Relaxed structures from a DFT study of the etch step COF2(g) → COF (on 1 O and 1 Ti) + F (on 1 Ti) (COF2 breaking its C-F bond) on bare anatase TiO2(101)

They can include metastable forms, forms that only their symmetry keeps from distorting, and reference structures, such as a clean host or a free molecule. Many lattices were held, and may come from another functional. Learned potentials proposed many of the starting structures, and made any amorphous part.

A slab (1 C, 2 F, 97 O and 48 Ti atoms), relaxed in r2SCAN+rVV10 with the first 36 atoms held:
148
Lattice="11.3252 0 0 0 10.2475 0 0 0 30" pbc="T T F"
O 3.773 1.525 6
O 7.548 1.525 6
O 11.323 1.525 6
O 1.885 6.649 6
O 5.661 6.649 6
O 9.436 6.649 6
O 1.886 3.627 6.66
O 5.661 3.627 6.66
O 9.436 3.627 6.66
O 3.773 8.751 6.66
O 7.548 8.751 6.66
O 11.323 8.751 6.66
Ti 3.774 3.12 6.878
Ti 7.549 3.12 6.878
Ti 11.324 3.12 6.878
Ti 1.886 8.243 6.878
Ti 5.661 8.243 6.878
Ti 9.436 8.243 6.878
Ti 3.773 0.345 7.408
Ti 7.548 0.345 7.408
Ti 11.323 0.345 7.408
O 3.773 5.083 7.402
O 7.548 5.083 7.402
O 11.323 5.083 7.402
Ti 1.885 5.469 7.408
Ti 5.66 5.469 7.408
Ti 9.435 5.469 7.408
O 1.886 10.207 7.402
O 5.661 10.207 7.402
O 9.436 10.207 7.402
O 3.773 2.171 8.378
O 7.549 2.171 8.378
O 11.324 2.171 8.378
O 1.886 7.295 8.378
O 5.661 7.295 8.378
O 9.436 7.295 8.378
O 3.772 10.172 9.44
O 7.552 10.172 9.446
O 11.323 10.169 9.447
O 1.885 5.035 9.457
O 5.663 5.031 9.474
O 9.434 5.036 9.459
Ti 3.777 1.692 10.297
Ti 7.547 1.678 10.317
Ti 11.322 1.678 10.318
Ti 1.881 6.791 10.323
Ti 5.669 6.754 10.319
Ti 9.436 6.79 10.325
O 1.889 2.078 10.372
O 5.66 2.078 10.377
O 9.436 2.078 10.374
O 3.776 7.186 10.362
O 7.549 7.185 10.372
O 11.324 7.191 10.37
O 1.887 8.689 10.927
O 5.663 8.692 10.91
O 9.436 8.688 10.934
O -0.001 3.566 10.962
O 3.774 3.564 10.967
O 7.548 3.565 10.971
Ti 1.885 3.957 11.007
Ti 9.435 3.956 11.01
Ti 3.786 9.05 10.956
Ti 7.541 9.068 10.979
Ti 11.323 9.074 10.982
Ti 5.664 3.943 11.076
O -0.001 0.614 11.834
O 3.787 0.615 11.827
O 7.538 0.616 11.838
O 1.89 5.74 11.849
O 5.662 5.737 11.865
O 9.442 5.738 11.851
O 3.791 8.652 12.92
O 7.532 8.66 12.934
O 1.889 3.544 12.984
O 5.659 3.529 13.029
O 9.429 3.542 12.986
O 0.004 8.666 12.952
Ti 3.783 0.262 13.713
Ti 7.552 0.215 13.787
Ti 11.323 0.217 13.795
O 1.888 0.624 13.833
O 9.439 0.612 13.841
Ti 1.879 5.328 13.83
Ti 5.676 5.26 13.847
Ti 9.439 5.324 13.831
O 5.658 0.587 13.907
O 0.002 5.71 13.87
O 3.782 5.703 13.87
O 7.551 5.701 13.867
O 11.32 2.091 14.44
O 1.891 7.204 14.433
O 5.661 7.21 14.441
O 9.442 7.207 14.427
Ti 3.794 7.574 14.418
O 3.773 2.07 14.499
O 7.549 2.073 14.48
Ti 1.881 2.489 14.51
Ti 9.435 2.487 14.516
Ti 0.001 7.618 14.48
Ti 7.545 7.603 14.459
Ti 5.672 2.444 14.703
O 0.006 9.377 15.33
O 3.705 9.366 15.258
O 7.619 9.357 15.3
O 1.907 4.268 15.376
O 5.674 4.256 15.421
O 9.441 4.254 15.38
O 0.013 7.138 16.439
O 7.538 7.123 16.408
O 9.441 2.019 16.463
O 1.785 2.058 16.451
O 3.782 7.172 16.48
O 5.694 2.03 16.573
Ti 3.805 9.164 17.113
O 5.685 9.471 17.128
Ti 7.555 8.998 17.318
O 9.44 9.381 17.331
Ti 1.89 3.885 17.423
Ti 9.436 3.858 17.428
O 0.026 4.264 17.449
O 3.803 4.335 17.426
Ti 0.002 8.978 17.38
O 1.878 9.369 17.355
Ti 5.695 3.744 17.483
O 7.547 4.219 17.473
O 3.726 0.642 17.915
Ti 1.845 1.092 17.937
Ti 3.841 6.194 17.942
Ti 7.54 6.227 17.937
Ti 9.435 1.069 17.965
Ti 0.009 6.221 17.955
O 9.438 5.714 18.143
O 7.574 0.54 18.21
O 11.312 0.555 18.189
O 5.673 5.72 18.22
O 1.934 5.758 18.198
Ti 5.664 0.912 18.314
O 1.938 2.696 18.812
O 9.457 2.682 18.827
O 7.521 7.846 18.753
O 11.312 7.825 18.807
O 4.068 8.096 18.816
O 5.635 2.639 18.935
O 5.294 9.871 19.703
C 4.465 8.863 19.931
F 3.295 9.332 20.49
F 4.987 7.998 20.831

A slab (1 C, 2 F, 97 O and 48 Ti atoms), relaxed in r2SCAN+rVV10 with the first 36 atoms held:
148
Lattice="11.3252 0 0 0 10.2475 0 0 0 30" pbc="T T F"
O 3.773 1.525 6
O 7.548 1.525 6
O 11.323 1.525 6
O 1.885 6.649 6
O 5.661 6.649 6
O 9.436 6.649 6
O 1.886 3.627 6.66
O 5.661 3.627 6.66
O 9.436 3.627 6.66
O 3.773 8.751 6.66
O 7.548 8.751 6.66
O 11.323 8.751 6.66
Ti 3.774 3.12 6.878
Ti 7.549 3.12 6.878
Ti 11.324 3.12 6.878
Ti 1.886 8.243 6.878
Ti 5.661 8.243 6.878
Ti 9.436 8.243 6.878
Ti 3.773 0.345 7.408
Ti 7.548 0.345 7.408
Ti 11.323 0.345 7.408
O 3.773 5.083 7.402
O 7.548 5.083 7.402
O 11.323 5.083 7.402
Ti 1.885 5.469 7.408
Ti 5.66 5.469 7.408
Ti 9.435 5.469 7.408
O 1.886 10.207 7.402
O 5.661 10.207 7.402
O 9.436 10.207 7.402
O 3.773 2.171 8.378
O 7.549 2.171 8.378
O 11.324 2.171 8.378
O 1.886 7.295 8.378
O 5.661 7.295 8.378
O 9.436 7.295 8.378
O 3.773 10.172 9.443
O 7.55 10.171 9.446
O 1.884 5.034 9.469
O 5.662 5.034 9.466
O 9.436 5.037 9.458
O 11.322 10.17 9.45
Ti 3.772 1.694 10.293
Ti 7.55 1.679 10.317
Ti 11.323 1.677 10.319
Ti 1.879 6.764 10.314
Ti 5.666 6.778 10.321
Ti 9.439 6.793 10.324
O 1.888 2.077 10.377
O 5.659 2.079 10.373
O 9.435 2.079 10.373
O -0.001 7.19 10.373
O 3.773 7.189 10.363
O 7.548 7.189 10.37
O 1.885 8.692 10.926
O 5.661 8.69 10.92
O 9.437 8.689 10.935
O 3.775 3.564 10.965
O 7.547 3.566 10.967
O 11.323 3.566 10.965
Ti 5.662 3.951 11.032
Ti 9.437 3.958 11.008
Ti 3.769 9.049 10.963
Ti 0.005 9.073 10.987
Ti 7.545 9.07 10.978
Ti 1.884 3.942 11.064
O 0.003 0.619 11.84
O 3.773 0.62 11.827
O 7.543 0.616 11.836
O 9.436 5.741 11.849
O 1.892 5.745 11.856
O 5.657 5.738 11.858
O 3.78 8.66 12.932
O 7.535 8.663 12.939
O 1.889 3.542 13.01
O 5.654 3.534 13.008
O 9.438 3.548 12.983
O 0.005 8.672 12.954
Ti 3.768 0.281 13.705
Ti -0.001 0.224 13.798
Ti 7.552 0.22 13.785
O 9.438 0.614 13.846
Ti 1.873 5.285 13.82
Ti 5.673 5.306 13.834
Ti 9.442 5.334 13.828
O 1.886 0.625 13.867
O 5.657 0.604 13.877
O -0.001 5.717 13.863
O 3.775 5.71 13.879
O 7.548 5.714 13.859
O 7.549 2.085 14.448
O 1.889 7.215 14.435
O 9.439 7.212 14.43
Ti 3.766 7.577 14.43
O 3.778 2.079 14.508
O 11.316 2.089 14.471
Ti 9.437 2.493 14.512
O 5.656 7.209 14.45
Ti 0.011 7.617 14.48
Ti 7.549 7.612 14.464
Ti 5.672 2.478 14.585
Ti 1.874 2.459 14.674
O 3.728 9.392 15.263
O 7.591 9.368 15.308
O 11.323 9.378 15.332
O 1.874 4.289 15.39
O 5.677 4.259 15.391
O 9.438 4.264 15.376
O 0.011 7.142 16.435
O 7.547 7.129 16.419
O 5.747 2.034 16.529
O 9.406 2.034 16.459
O 1.822 2.075 16.53
O 3.755 7.204 16.498
Ti 3.74 9.201 17.094
O 5.675 9.439 17.176
O 3.779 4.324 17.347
Ti 7.528 8.999 17.327
O 9.421 9.384 17.337
Ti 1.848 3.802 17.406
Ti 5.704 3.807 17.439
Ti 9.443 3.867 17.424
Ti 11.311 9.008 17.363
O 1.883 9.368 17.363
O 7.541 4.244 17.455
O 0.008 4.272 17.455
O 3.762 0.67 17.894
Ti 3.775 6.11 17.889
Ti 7.542 6.231 17.944
Ti 9.42 1.078 17.957
Ti 0.01 6.243 17.959
O 11.283 0.581 18.149
Ti 5.667 1.028 18.098
O 7.55 0.546 18.205
O 5.645 5.716 18.209
O 9.429 5.727 18.151
O 1.928 5.781 18.217
Ti 1.858 1.023 18.341
O 9.438 2.694 18.822
O 7.468 7.843 18.774
O 11.296 7.848 18.796
O 5.612 2.684 18.876
O 1.915 2.767 18.886
O 4.064 8.115 18.902
C 4.779 8.686 19.812
O 5.283 9.795 19.813
F 2.049 0.255 19.931
F 4.948 7.912 20.875

A slab (1 C, 2 F, 97 O and 48 Ti atoms), relaxed in r2SCAN+rVV10 with the first 36 atoms held:
148
Lattice="11.3252 0 0 0 10.2475 0 0 0 30" pbc="T T F"
O 3.773 1.525 6
O 7.548 1.525 6
O 11.323 1.525 6
O 1.885 6.649 6
O 5.661 6.649 6
O 9.436 6.649 6
O 1.886 3.627 6.66
O 5.661 3.627 6.66
O 9.436 3.627 6.66
O 3.773 8.751 6.66
O 7.548 8.751 6.66
O 11.323 8.751 6.66
Ti 3.774 3.12 6.878
Ti 7.549 3.12 6.878
Ti 11.324 3.12 6.878
Ti 1.886 8.243 6.878
Ti 5.661 8.243 6.878
Ti 9.436 8.243 6.878
Ti 3.773 0.345 7.408
Ti 7.548 0.345 7.408
Ti 11.323 0.345 7.408
O 3.773 5.083 7.402
O 7.548 5.083 7.402
O 11.323 5.083 7.402
Ti 1.885 5.469 7.408
Ti 5.66 5.469 7.408
Ti 9.435 5.469 7.408
O 1.886 10.207 7.402
O 5.661 10.207 7.402
O 9.436 10.207 7.402
O 3.773 2.171 8.378
O 7.549 2.171 8.378
O 11.324 2.171 8.378
O 1.886 7.295 8.378
O 5.661 7.295 8.378
O 9.436 7.295 8.378
O 1.885 5.041 9.449
O 5.661 5.042 9.449
O 9.437 5.041 9.449
O 3.774 10.16 9.456
O 7.547 10.162 9.451
O 11.324 10.162 9.451
Ti 3.772 1.661 10.322
Ti 7.549 1.668 10.322
Ti 11.324 1.667 10.322
Ti 1.887 6.794 10.321
Ti 5.66 6.796 10.32
Ti 9.436 6.794 10.322
O 1.886 2.066 10.371
O 5.66 2.066 10.37
O 9.436 2.068 10.37
O 3.773 7.193 10.371
O 7.548 7.195 10.37
O 11.323 7.194 10.371
O 3.773 3.564 10.935
O 7.548 3.564 10.937
O 11.324 3.564 10.939
O 1.886 8.687 10.948
O 5.66 8.687 10.948
O 9.436 8.688 10.947
Ti 1.887 3.949 10.987
Ti 5.658 3.946 10.984
Ti 9.436 3.949 10.987
Ti 3.772 9.072 11.006
Ti 7.547 9.075 10.992
Ti 11.323 9.075 10.993
O 3.772 0.604 11.848
O 7.549 0.608 11.844
O 11.322 0.608 11.844
O 1.888 5.733 11.843
O 5.657 5.733 11.843
O 9.434 5.731 11.841
O 5.657 3.526 12.949
O 1.89 3.528 12.953
O 9.435 3.528 12.955
O 3.771 8.642 12.981
O 0.002 8.652 12.962
O 7.543 8.652 12.962
Ti 3.77 0.17 13.821
Ti 7.548 0.188 13.817
Ti 11.322 0.186 13.816
Ti 1.885 5.314 13.809
Ti 5.659 5.319 13.799
Ti 9.435 5.313 13.81
O 1.886 0.568 13.861
O 5.658 0.569 13.858
O 9.435 0.571 13.862
O 3.772 5.698 13.872
O 7.546 5.702 13.856
O 11.322 5.703 13.854
O 3.772 2.066 14.433
O 7.548 2.068 14.426
O 11.322 2.068 14.426
O 9.434 7.195 14.427
Ti 1.885 2.466 14.474
Ti 5.655 2.461 14.466
Ti 9.434 2.469 14.479
O 1.884 7.187 14.457
O 5.658 7.186 14.453
Ti 3.77 7.584 14.532
Ti 7.547 7.595 14.485
Ti 11.32 7.593 14.487
O 1.871 4.219 15.339
O 5.667 4.216 15.334
O 9.435 4.223 15.345
O 3.772 9.348 15.368
O 7.542 9.352 15.355
O 11.322 9.351 15.355
O 1.88 1.973 16.421
O 5.668 1.972 16.422
O 9.434 1.972 16.429
O 7.567 7.109 16.429
O 11.298 7.105 16.429
O 3.773 7.098 16.483
Ti 5.652 3.826 17.338
O 3.769 4.212 17.337
Ti 1.888 3.816 17.372
Ti 9.434 3.799 17.392
O 7.548 4.19 17.374
O 11.316 4.19 17.38
Ti 3.77 8.917 17.413
Ti 7.538 8.933 17.403
Ti 11.321 8.931 17.402
O 1.883 9.317 17.405
O 5.656 9.328 17.406
O 9.428 9.322 17.404
Ti 1.886 1.037 17.925
Ti 5.65 1.047 17.931
Ti 9.431 1.027 17.929
Ti 11.314 6.149 17.922
Ti 7.556 6.15 17.918
Ti 3.766 6.145 18.022
O 1.865 5.657 18.114
O 5.676 5.65 18.111
O 3.77 0.533 18.155
O 7.538 0.534 18.161
O 11.321 0.528 18.154
O 9.432 5.637 18.162
O 1.903 2.642 18.791
O 9.429 2.628 18.805
O 5.611 2.665 18.794
O 7.537 7.747 18.804
O 11.319 7.749 18.804
O 3.773 7.772 18.844
O 3.764 5.001 20.072
C 4.525 4.388 20.744
F 5.778 4.686 20.939
F 4.208 3.351 21.458

A slab (1 C, 2 F, 97 O and 48 Ti atoms), relaxed in r2SCAN+rVV10 with the first 36 atoms held:
148
Lattice="11.3252 0 0 0 10.2475 0 0 0 30" pbc="T T F"
O 3.773 1.525 6
O 7.548 1.525 6
O 11.323 1.525 6
O 1.885 6.649 6
O 5.661 6.649 6
O 9.436 6.649 6
O 1.886 3.627 6.66
O 5.661 3.627 6.66
O 9.436 3.627 6.66
O 3.773 8.751 6.66
O 7.548 8.751 6.66
O 11.323 8.751 6.66
Ti 3.774 3.12 6.878
Ti 7.549 3.12 6.878
Ti 11.324 3.12 6.878
Ti 1.886 8.243 6.878
Ti 5.661 8.243 6.878
Ti 9.436 8.243 6.878
Ti 3.773 0.345 7.408
Ti 7.548 0.345 7.408
Ti 11.323 0.345 7.408
O 3.773 5.083 7.402
O 7.548 5.083 7.402
O 11.323 5.083 7.402
Ti 1.885 5.469 7.408
Ti 5.66 5.469 7.408
Ti 9.435 5.469 7.408
O 1.886 10.207 7.402
O 5.661 10.207 7.402
O 9.436 10.207 7.402
O 3.773 2.171 8.378
O 7.549 2.171 8.378
O 11.324 2.171 8.378
O 1.886 7.295 8.378
O 5.661 7.295 8.378
O 9.436 7.295 8.378
O 7.548 10.165 9.449
O 11.323 10.166 9.45
O 1.886 5.037 9.457
O 5.659 5.039 9.452
O 9.436 5.039 9.451
O 3.774 10.166 9.451
Ti 3.772 1.671 10.321
Ti 7.548 1.672 10.321
Ti 11.324 1.673 10.319
Ti 1.886 6.785 10.322
Ti 5.66 6.793 10.322
Ti 9.435 6.793 10.322
O 1.885 2.071 10.371
O 5.66 2.072 10.371
O 9.436 2.072 10.37
O 3.772 7.191 10.372
O 7.548 7.193 10.37
O 11.324 7.191 10.37
O 3.772 3.564 10.95
O 7.548 3.565 10.948
O 11.323 3.564 10.949
O 1.886 8.689 10.936
O 5.66 8.689 10.941
O 9.436 8.689 10.939
Ti 1.886 3.948 11.007
Ti 5.66 3.952 10.993
Ti 9.435 3.952 10.992
Ti 0 9.071 10.984
Ti 3.771 9.073 10.989
Ti 7.547 9.074 10.987
O 0 0.611 11.843
O 3.769 0.611 11.844
O 7.547 0.609 11.841
O 1.885 5.729 11.849
O 5.661 5.733 11.845
O 9.433 5.734 11.844
O 0 8.653 12.949
O 1.884 3.52 12.982
O 5.654 3.53 12.964
O 9.437 3.53 12.963
O 3.768 8.654 12.955
O 7.546 8.654 12.956
Ti 3.77 0.193 13.81
Ti 7.545 0.192 13.809
Ti 11.323 0.199 13.798
Ti 1.885 5.298 13.82
Ti 5.658 5.313 13.817
Ti 9.431 5.313 13.816
O 1.883 0.577 13.872
O 5.658 0.582 13.855
O 9.434 0.582 13.855
O 3.769 5.696 13.861
O 7.545 5.698 13.861
O 11.322 5.696 13.857
O 7.545 2.073 14.429
O 1.883 7.192 14.434
O 5.658 7.194 14.429
O 9.432 7.194 14.427
O 3.77 2.066 14.458
O 11.321 2.065 14.456
Ti 1.884 2.465 14.534
Ti 5.658 2.472 14.488
Ti 9.432 2.473 14.486
Ti 3.768 7.592 14.476
Ti 7.545 7.597 14.479
Ti 11.323 7.587 14.465
O 3.78 9.347 15.341
O 11.31 9.343 15.334
O 7.543 9.35 15.345
O 1.882 4.228 15.369
O 5.657 4.23 15.357
O 9.436 4.232 15.356
O 5.676 1.985 16.432
O 9.406 1.989 16.429
O 3.771 7.101 16.423
O 7.545 7.1 16.43
O 11.31 7.099 16.421
O 1.881 1.978 16.485
Ti 11.323 8.956 17.335
O 1.88 9.342 17.34
Ti 1.88 3.799 17.413
Ti 5.655 3.812 17.401
Ti 9.437 3.815 17.402
O 3.767 4.199 17.406
O 7.547 4.204 17.404
O 11.32 4.211 17.404
Ti 3.763 8.945 17.374
Ti 7.541 8.928 17.391
O 5.658 9.321 17.377
O 9.425 9.319 17.372
Ti 5.66 1.031 17.927
Ti 9.418 1.031 17.919
Ti 0 6.175 17.93
Ti 3.765 6.166 17.927
Ti 7.544 6.156 17.931
Ti 1.882 1.027 18.026
O 3.783 0.536 18.125
O 11.297 0.533 18.106
O 7.542 0.518 18.165
O 1.881 5.662 18.158
O 5.655 5.657 18.155
O 9.437 5.663 18.162
O 5.656 2.631 18.806
O 9.44 2.629 18.804
O 1.874 2.655 18.845
O 0.036 7.795 18.792
O 3.748 7.77 18.792
O 7.544 7.758 18.805
O 1.846 10.135 20.089
C 1.076 9.509 20.74
F 11.145 9.802 20.923
F 1.386 8.464 21.445
